Relaxed structures: Fm-3m SrS(100) on Pm-3m UO3(100)

2 cells of SrS(100) on 2 of UO3(100), with [010] along [011]; the film is strained by −3.0% and −3.0% in the plane and +1.1% along its normal. The learned potential PET-MAD placed the film on the substrate, for up to three pairs of terminations. DFT then relaxed up to 6 Å on each side of the interface, with the rest of the substrate held and the rest of the film rigid, and the same atoms of each slab alone.

The interface (30 O, 12 S, 12 Sr and 10 U atoms), relaxed in r2SCAN+rVV10:
64
Lattice="4.1305 4.1305 0 -4.1305 4.1305 0 0 0 50.4" pbc="T T F"
O -4.093 4.109 6.718
O 1.879 4.49 8.445
O 0.348 2.189 8.533
U 4.094 4.108 8.5
O -0.429 6.019 8.493
O -1.961 3.721 8.588
U -0.039 4.107 8.577
O 4.051 4.109 10.405
O 0.026 4.147 10.76
U 0 0 12.702
O 0 2.065 12.702
O -2.065 4.13 12.702
U 0 4.131 12.702
O 2.065 4.13 12.702
O 0 6.196 12.702
O 0 0 14.767
O 0 4.131 14.767
U 0 0 16.832
O 0 2.065 16.832
O -2.065 4.13 16.832
U 0 4.131 16.832
O 2.065 4.13 16.832
O 0 6.196 16.832
O 0 0 18.898
O 0 4.131 18.898
U 0 0 20.963
O 0 2.065 20.963
O -2.065 4.13 20.963
U 0 4.131 20.963
O 2.065 4.13 20.963
O 0 6.196 20.963
O -3.991 4.057 22.96
O -0.28 4.267 23.125
O 2.12 3.73 24.678
O -0.514 2.014 24.987
U -0.117 4.052 25.054
U 3.948 4.062 25.102
O -2.452 4.363 25.465
O 0.159 6.112 25.469
O 0.492 3.804 26.77
S 3.272 4.111 27.918
Sr 0.96 5.988 28.21
Sr 1.004 2.111 28.524
S -1.288 4.06 28.856
S 1.021 6.099 31.522
S 1.027 2.052 31.569
Sr -1.069 4.074 31.641
Sr 3.128 4.079 31.566
Sr 1.028 2.026 34.611
S -1.038 4.091 34.611
S 3.093 4.091 34.611
Sr 1.028 6.157 34.611
S 1.028 2.026 37.658
Sr -1.038 4.091 37.658
Sr 3.093 4.091 37.658
S 1.028 6.157 37.658
Sr 1.031 2.03 40.708
S -1.034 4.097 40.689
S 3.097 4.097 40.689
Sr 1.031 6.16 40.708
S 1.033 2.031 43.726
Sr -1.032 4.095 43.684
Sr 3.098 4.095 43.684
S 1.033 6.161 43.726

The strained slab of Fm-3m SrS(100) alone (12 S and 12 Sr atoms), relaxed in r2SCAN+rVV10:
24
Lattice="4.1305 4.1305 0 -4.1305 4.1305 0 0 0 28.8" pbc="T T F"
S -1.017 4.078 6.808
S 3.113 4.078 6.809
Sr 1.048 2.011 6.854
Sr 1.048 6.143 6.851
S 1.044 2.012 9.845
Sr -1.02 4.077 9.826
Sr 3.11 4.077 9.828
S 1.044 6.143 9.847
Sr 1.043 2.009 12.878
S -1.022 4.074 12.878
S 3.108 4.074 12.878
Sr 1.043 6.139 12.878
S 1.043 2.009 15.924
Sr -1.022 4.074 15.924
Sr 3.108 4.074 15.924
S 1.043 6.139 15.924
Sr 1.046 2.012 18.974
S -1.018 4.08 18.956
S 3.112 4.08 18.956
Sr 1.046 6.143 18.974
Sr -1.017 4.078 21.95
Sr 3.114 4.078 21.95
S 1.048 2.014 21.992
S 1.048 6.144 21.992
